Relaxed surfaces of InPd5As (P4/mmm)

Miller indices refer to the conventional cell with roughly a = 4.0 Å, c = 7.0 Å. A slab's termination, or an adsorbate's site, needn't be the most stable one. Unless it was free, the lattice is the bulk crystal's, which may come from another functional.

A (112) slab (5 As, 5 In and 25 Pd atoms), relaxed in r2SCAN:
35
Lattice="5.6709 0 0 0 9.0365 0 0 0 23.5068" pbc="T T F"
As 2.835 0.989 7.279
Pd 1.419 3.088 7.269
Pd 4.252 3.088 7.269
In 2.835 5.502 7.33
Pd 0 5.494 7.441
Pd 1.453 7.953 7.562
Pd 4.218 7.953 7.562
Pd 1.425 1.228 9.34
Pd 4.246 1.228 9.34
As 0 8.25 9.507
In 0 3.688 9.581
Pd 2.835 3.7 9.605
Pd 1.416 6.166 9.743
Pd 4.255 6.166 9.743
Pd 1.416 8.496 11.559
Pd 4.254 8.496 11.559
Pd 0 1.919 11.753
In 2.835 1.919 11.753
As 2.835 6.437 11.753
Pd 1.416 4.379 11.947
Pd 4.254 4.379 11.947
Pd 1.416 6.708 13.764
Pd 4.255 6.708 13.764
Pd 2.835 0.138 13.902
In 0 0.15 13.926
As 0 4.625 14
Pd 1.425 2.61 14.167
Pd 4.246 2.61 14.167
Pd 1.453 4.921 15.945
Pd 4.218 4.921 15.945
Pd 0 7.381 16.066
Pd 1.419 0.75 16.238
Pd 4.252 0.75 16.238
As 2.835 2.85 16.228
In 2.835 7.372 16.177

A (001) slab (4 As, 4 In and 20 Pd atoms), relaxed in r2SCAN:
28
Lattice="5.6709 0 0 0 5.6709 0 0 0 28.4113" pbc="T T F"
As 0 0 7.503
Pd 1.468 1.468 8.705
Pd 4.202 1.468 8.705
Pd 1.468 4.202 8.705
Pd 4.202 4.202 8.705
Pd 0 0 10.679
In 2.835 0 10.654
In 0 2.835 10.654
Pd 2.835 2.835 10.745
Pd 1.407 1.407 12.718
Pd 4.264 1.407 12.718
Pd 1.407 4.264 12.718
Pd 4.264 4.264 12.718
As 0 0 14.234
As 2.835 2.835 14.177
Pd 1.429 1.429 15.693
Pd 4.242 1.429 15.693
Pd 1.429 4.242 15.693
Pd 4.242 4.242 15.693
Pd 0 0 17.667
Pd 2.835 2.835 17.732
In 2.835 0 17.757
In 0 2.835 17.757
Pd 1.367 1.367 19.706
Pd 4.304 1.367 19.706
Pd 1.367 4.304 19.706
Pd 4.304 4.304 19.706
As 2.835 2.835 20.908

A (101) slab (8 As, 8 In and 40 Pd atoms), relaxed in r2SCAN:
56
Lattice="4.0099 0 0 0 16.1962 0 0 0 28.2752" pbc="T T F"
Pd 0 0.084 7.384
Pd 0 13.582 8.028
Pd 0 5.519 8.085
Pd 2.005 1.804 8.293
Pd 2.005 9.898 8.395
As 0 3.127 8.793
As 0 11.216 8.775
In 2.005 7.159 8.929
In 2.005 15.232 8.937
Pd 2.005 4.38 9.622
Pd 2.005 12.48 9.611
Pd 0 8.813 9.906
Pd 0 0.798 9.981
Pd 0 6.123 10.748
Pd 0 14.224 10.722
Pd 0 3.366 11.337
Pd 0 11.44 11.307
Pd 2.005 7.881 11.699
Pd 2.005 15.975 11.704
As 0 1.102 12.4
In 2.005 5.098 12.403
As 0 9.186 12.377
In 2.005 13.193 12.378
Pd 2.005 2.388 13.138
Pd 2.005 10.481 13.109
Pd 0 6.887 13.428
Pd 0 14.982 13.412
Pd 0 12.222 14.122
Pd 0 4.13 14.153
Pd 0 9.465 14.848
Pd 0 1.37 14.863
Pd 2.005 13.964 15.138
Pd 2.005 5.871 15.166
In 2.005 3.159 15.898
As 0 7.166 15.899
In 2.005 11.254 15.872
As 0 15.25 15.876
Pd 2.005 0.377 16.571
Pd 2.005 8.472 16.576
Pd 0 12.986 16.938
Pd 0 4.912 16.969
Pd 0 10.23 17.527
Pd 0 2.128 17.553
Pd 0 15.554 18.294
Pd 0 7.539 18.37
Pd 2.005 3.872 18.664
Pd 2.005 11.972 18.653
In 2.005 1.12 19.338
In 2.005 9.193 19.346
As 0 5.136 19.501
As 0 13.225 19.482
Pd 2.005 6.454 19.88
Pd 2.005 14.548 19.982
Pd 0 2.77 20.247
Pd 0 10.833 20.19
Pd 0 0.072 20.891

A (100) slab (4 As, 4 In and 20 Pd atoms), relaxed in r2SCAN with the first 14 atoms held:
28
Lattice="4.0099 0 0 0 7.0356 0 0 0 28.3747" pbc="T T F"
In 2.005 0 11.18
Pd 0 2.027 11.18
Pd 0 5.009 11.18
Pd 0 0 13.185
Pd 2.005 2.027 13.185
As 0 3.518 13.185
Pd 2.005 5.009 13.185
In 2.005 0 15.19
Pd 0 2.027 15.19
Pd 0 5.009 15.19
Pd 0 0 17.195
Pd 2.005 2.027 17.195
As 0 3.518 17.195
Pd 2.005 5.009 17.195
In 2.005 0 7.192
Pd 0 1.865 7.232
Pd 0 5.171 7.232
As 0 3.518 9.088
Pd 2.005 2.044 9.188
Pd 2.005 4.992 9.188
Pd 0 0 9.254
In 2.005 0 19.223
Pd 0 2.045 19.188
Pd 0 4.991 19.188
Pd 0 0 21.082
Pd 2.005 2.079 21.138
Pd 2.005 4.956 21.138
As 0 3.518 21.245

A (113) slab (12 As, 12 In and 60 Pd atoms), relaxed in r2SCAN:
84
Lattice="11.3417 0 0 2.8354 11.0389 0 0 0 25.183" pbc="T T F"
As 11.341 2.553 7.215
Pd 4.266 4.428 7.63
Pd 7.062 4.419 7.628
Pd 1.447 4.46 7.586
Pd 9.891 4.453 7.583
In 5.666 6.733 8.105
In 11.338 6.751 8.076
Pd 2.837 6.746 8.195
Pd 8.496 6.728 8.197
Pd 4.298 9.079 8.8
Pd 7.05 9.065 8.805
Pd 9.938 9.054 8.777
Pd 12.716 9.067 8.778
As 2.867 0.101 8.925
As 8.463 0.085 8.889
Pd 9.905 2.076 9.135
Pd 1.422 2.087 9.153
Pd 4.269 2.114 9.221
Pd 7.067 2.108 9.217
In 8.492 4.443 9.944
In 2.844 4.455 9.95
Pd 11.341 4.449 9.959
Pd 5.666 4.463 9.966
Pd 4.244 6.875 10.591
Pd 7.093 6.868 10.593
Pd 9.915 6.853 10.571
Pd 12.764 6.857 10.568
As 2.83 8.965 10.754
As 8.506 8.953 10.769
Pd 4.264 10.986 10.987
Pd 7.078 10.975 11.001
Pd 9.93 10.969 10.978
Pd 12.738 10.978 10.961
Pd 2.832 2.286 11.713
In 5.671 2.284 11.689
Pd 8.51 2.276 11.707
In 11.338 2.268 11.665
Pd 1.412 4.653 12.38
Pd 4.254 4.66 12.392
Pd 7.084 4.661 12.384
Pd 9.929 4.655 12.37
As 5.666 6.728 12.601
As 11.347 6.725 12.582
Pd 4.259 8.8 12.803
Pd 7.084 8.797 12.813
Pd 9.928 8.792 12.799
Pd 12.759 8.792 12.791
In 2.84 0.145 13.517
Pd 5.668 0.138 13.476
In 8.506 0.13 13.494
Pd 11.345 0.128 13.47
Pd 1.407 2.467 14.195
Pd 4.275 2.474 14.222
Pd 7.082 2.483 14.205
Pd 9.934 2.477 14.182
As 2.841 4.488 14.429
As 8.506 4.5 14.414
Pd 4.249 6.595 14.615
Pd 7.098 6.599 14.612
Pd 9.92 6.585 14.59
Pd 12.769 6.578 14.592
In 2.826 8.997 15.233
Pd 5.672 9.004 15.224
In 8.52 9.009 15.239
Pd 11.347 8.99 15.217
Pd 1.413 0.327 16.03
Pd 4.272 0.338 16.048
Pd 7.11 0.305 15.966
Pd 9.908 0.299 15.962
As 5.715 2.328 16.294
As 11.31 2.313 16.258
Pd 1.372 4.374 16.383
Pd 4.296 4.386 16.405
Pd 7.075 4.398 16.406
Pd 9.962 4.387 16.378
Pd 2.834 6.706 16.988
Pd 8.517 6.724 16.986
In 5.675 6.702 17.107
In 11.347 6.72 17.078
Pd 4.224 8.992 17.597
Pd 7.122 8.999 17.6
Pd 9.95 9.034 17.555
Pd 12.747 9.025 17.553
As 5.672 10.899 17.968
